Relaxed crystal structures

MgHf6N8 (Fm-3m), relaxed in r2SCAN:
{"group": "Fm-3m", "cell": {"a": 8.924}, "sites": [["Mg", "4a", 0, 0, 0], ["Hf", "24d", 0, 0.25, 0.25], ["N", "8c", 0.25, 0.25, 0.25], ["N", "24e", 0.2429, 0, 0]]}

Li3MgHf12N16 (Im-3m), relaxed in r2SCAN:
{"group": "Im-3m", "cell": {"a": 8.923}, "sites": [["Mg", "2a", 0, 0, 0], ["Li", "6b", 0, 0.5, 0.5], ["Hf", "24h", 0, 0.2515, 0.2515], ["N", "8c", 0.25, 0.25, 0.25], ["N", "12e", 0.2461, 0, 0], ["N", "12d", 0.25, 0, 0.5]]}

Li3CaHf12N16 (Im-3m), relaxed in r2SCAN:
{"group": "Im-3m", "cell": {"a": 8.966}, "sites": [["Ca", "2a", 0, 0, 0], ["Li", "6b", 0, 0.5, 0.5], ["Hf", "24h", 0, 0.2528, 0.2528], ["N", "8c", 0.25, 0.25, 0.25], ["N", "12e", 0.2558, 0, 0], ["N", "12d", 0.25, 0, 0.5]]}

Li5MgHf18N24 (P-3m1), relaxed in r2SCAN:
{"group": "P-3m1", "cell": {"a": 6.307, "c": 15.439}, "sites": [["Mg", "1a", 0, 0, 0], ["Li", "1b", 0, 0, 0.5], ["Li", "2d", "1/3", "2/3", 0.3349], ["Li", "2d", "1/3", "2/3", 0.8321], ["Hf", "3e", 0.5, 0, 0], ["Hf", "3f", 0.5, 0, 0.5], ["Hf", "6i", 0.8338, 0.1662, 0.3341], ["Hf", "6i", 0.8317, 0.1683, 0.8311], ["N", "2c", 0, 0, 0.2508], ["N", "6i", 0.5005, 0.4995, 0.2495], ["N", "2d", "1/3", "2/3", 0.583], ["N", "6i", 0.8332, 0.1668, 0.5834], ["N", "2d", "1/3", "2/3", 0.0838], ["N", "6i", 0.8356, 0.1644, 0.0818]]}

Li5MgHf18N24 (P-3m1), relaxed in PBEsol:
{"group": "P-3m1", "cell": {"a": 6.278, "c": 15.368}, "sites": [["Mg", "1a", 0, 0, 0], ["Li", "1b", 0, 0, 0.5], ["Li", "2d", "1/3", "2/3", 0.3347], ["Li", "2d", "1/3", "2/3", 0.8322], ["Hf", "3e", 0.5, 0, 0], ["Hf", "3f", 0.5, 0, 0.5], ["Hf", "6i", 0.8337, 0.1663, 0.3341], ["Hf", "6i", 0.8318, 0.1682, 0.8312], ["N", "2c", 0, 0, 0.2508], ["N", "6i", 0.5005, 0.4995, 0.2496], ["N", "2d", "1/3", "2/3", 0.583], ["N", "6i", 0.8332, 0.1668, 0.5834], ["N", "2d", "1/3", "2/3", 0.0838], ["N", "6i", 0.8353, 0.1647, 0.0821]]}

Li5MgHf18N24 (Cmmm), relaxed in r2SCAN:
{"group": "Cmmm", "cell": {"a": 6.307, "b": 18.921, "c": 8.974}, "sites": [["Mg", "2a", 0, 0, 0], ["Li", "4i", 0, 0.3335, 0], ["Li", "2c", 0.5, 0, 0.5], ["Li", "4j", 0, 0.1669, 0.5], ["Hf", "2b", 0.5, 0, 0], ["Hf", "4i", 0, 0.1685, 0], ["Hf", "2d", 0, 0, 0.5], ["Hf", "4j", 0, 0.3323, 0.5], ["Hf", "16r", 0.2511, 0.084, 0.2541], ["Hf", "8m", 0.25, 0.25, 0.2518], ["N", "8p", 0.2461, 0.0818, 0], ["N", "4e", 0.25, 0.25, 0], ["N", "8q", 0.2498, 0.0834, 0.5], ["N", "4f", 0.25, 0.25, 0.5], ["N", "4k", 0, 0, 0.2535], ["N", "8n", 0, 0.3335, 0.2555], ["N", "4l", 0, 0.5, 0.2434], ["N", "8n", 0, 0.1666, 0.2431]]}

Li5MgHf18N24 (Cm), relaxed in r2SCAN:
{"group": "Cm", "cell": {"a": 10.083, "b": 13.3, "c": 9.006, "beta": 116.69}, "sites": [["Mg", "2a", -0.0037, 0, -0.0085], ["Li", "4b", -0.0029, 0.333, -0.0112], ["Li", "2a", 0.7501, 0, 0.6318], ["Li", "4b", 0.7541, 0.3332, 0.6368], ["Hf", "2a", 0.2569, 0, 0.8717], ["Hf", "4b", 0.2531, 0.3318, 0.8716], ["Hf", "2a", 0.4959, 0, 0.7516], ["Hf", "4b", 0.4947, 0.3326, 0.7482], ["Hf", "2a", 0.0005, 0, 0.5042], ["Hf", "4b", 0.0003, 0.3337, 0.5041], ["Hf", "2a", 0.2467, 0, 0.3811], ["Hf", "4b", 0.2441, 0.3337, 0.3769], ["Hf", "2a", 0.5021, 0, 0.2474], ["Hf", "4b", 0.5037, 0.3329, 0.2515], ["Hf", "2a", 0.7446, 0, 0.12], ["Hf", "4b", 0.7504, 0.3328, 0.1214], ["N", "2a", 0.0005, 0.5, -0.0009], ["N", "4b", -0.0005, 0.1637, -0.0011], ["N", "2a", 0.2452, 0.5, 0.8796], ["N", "4b", 0.2397, 0.1668, 0.8775], ["N", "2a", 0.5099, 0.5, 0.7515], ["N", "4b", 0.5116, 0.1665, 0.749], ["N", "2a", 0.7496, 0.5, 0.6262], ["N", "4b", 0.7496, 0.1672, 0.6259], ["N", "2a", -0.0057, 0.5, 0.4983], ["N", "4b", -0.0069, 0.1667, 0.4981], ["N", "2a", 0.2509, 0.5, 0.3709], ["N", "4b", 0.2506, 0.1665, 0.3699], ["N", "2a", 0.4979, 0.5, 0.25], ["N", "4b", 0.498, 0.1668, 0.254], ["N", "2a", 0.75, 0.5, 0.1245], ["N", "4b", 0.7552, 0.1667, 0.1271]]}

Li3MgHf12N16 (Immm), relaxed in r2SCAN:
{"group": "Immm", "cell": {"a": 6.311, "b": 12.621, "c": 8.974}, "sites": [["Mg", "2a", 0, 0, 0], ["Li", "2d", 0.5, 0, 0.5], ["Li", "4h", 0, 0.251, 0.5], ["Hf", "2b", 0, 0.5, 0.5], ["Hf", "2c", 0.5, 0.5, 0], ["Hf", "4g", 0, 0.2509, 0], ["Hf", "16o", 0.2506, 0.1256, 0.2534], ["N", "8n", 0.2462, 0.1226, 0], ["N", "8n", 0.2499, 0.3744, 0], ["N", "4i", 0, 0, 0.2532], ["N", "4j", 0.5, 0, 0.2439], ["N", "8l", 0, 0.2499, 0.2445]]}

Li3MgHf12N16 (Amm2), relaxed in r2SCAN:
{"group": "Amm2", "cell": {"a": 6.306, "b": 6.307, "c": 17.92}, "sites": [["Mg", "2a", 0, 0, 0.1245], ["Li", "2a", 0, 0, 0.8776], ["Li", "2b", 0.5, 0, 0.377], ["Li", "2b", 0.5, 0, 0.6234], ["Hf", "2a", 0, 0, 0.3763], ["Hf", "2a", 0, 0, 0.6237], ["Hf", "2b", 0.5, 0, 0.1237], ["Hf", "2b", 0.5, 0, 0.877], ["Hf", "8f", 0.2514, 0.2515, -0.0016], ["Hf", "8f", 0.2512, 0.2513, 0.2524], ["N", "2a", 0, 0, 0.0017], ["N", "2a", 0, 0, 0.2518], ["N", "2a", 0, 0, 0.5], ["N", "2a", 0, 0, 0.7466], ["N", "2b", 0.5, 0, 0.0003], ["N", "2b", 0.5, 0, 0.2467], ["N", "2b", 0.5, 0, 0.5003], ["N", "2b", 0.5, 0, 0.7532], ["N", "8f", 0.2462, 0.2462, 0.1265], ["N", "8f", 0.2497, 0.2501, 0.374]]}

Li3MgHf12N16 (C2/m), relaxed in r2SCAN:
{"group": "C2/m", "cell": {"a": 12.614, "b": 12.619, "c": 9.494, "beta": 109.41}, "sites": [["Mg", "4i", 0.812, 0, 0.2489], ["Li", "4i", 0.3116, 0, 0.245], ["Li", "8j", 0.0617, 0.2504, 0.2463], ["Hf", "8j", 0.1244, 0.1257, 0.0011], ["Hf", "8j", 0.376, 0.1258, 0.0011], ["Hf", "4i", 0.064, 0, 0.248], ["Hf", "4i", 0.5595, 0, 0.2468], ["Hf", "8j", 0.3117, 0.2479, 0.2467], ["Hf", "8j", 0.2514, 0.1256, 0.4988], ["Hf", "4h", 0, 0.1275, 0.5], ["Hf", "4h", 0, 0.376, 0.5], ["N", "2a", 0, 0, 0], ["N", "2b", 0, 0.5, 0], ["N", "4e", 0.25, 0.25, 0], ["N", "4i", 0.2489, 0, -0.0042], ["N", "4g", 0, 0.25, 0], ["N", "8j", 0.188, 0.125, 0.2525], ["N", "8j", 0.438, 0.125, 0.252], ["N", "8j", 0.6902, 0.123, 0.2527], ["N", "8j", 0.9363, 0.1228, 0.2532], ["N", "4i", 0.124, 0, 0.4963], ["N", "4i", 0.6235, 0, 0.493], ["N", "8j", 0.3734, 0.2501, 0.4934]]}
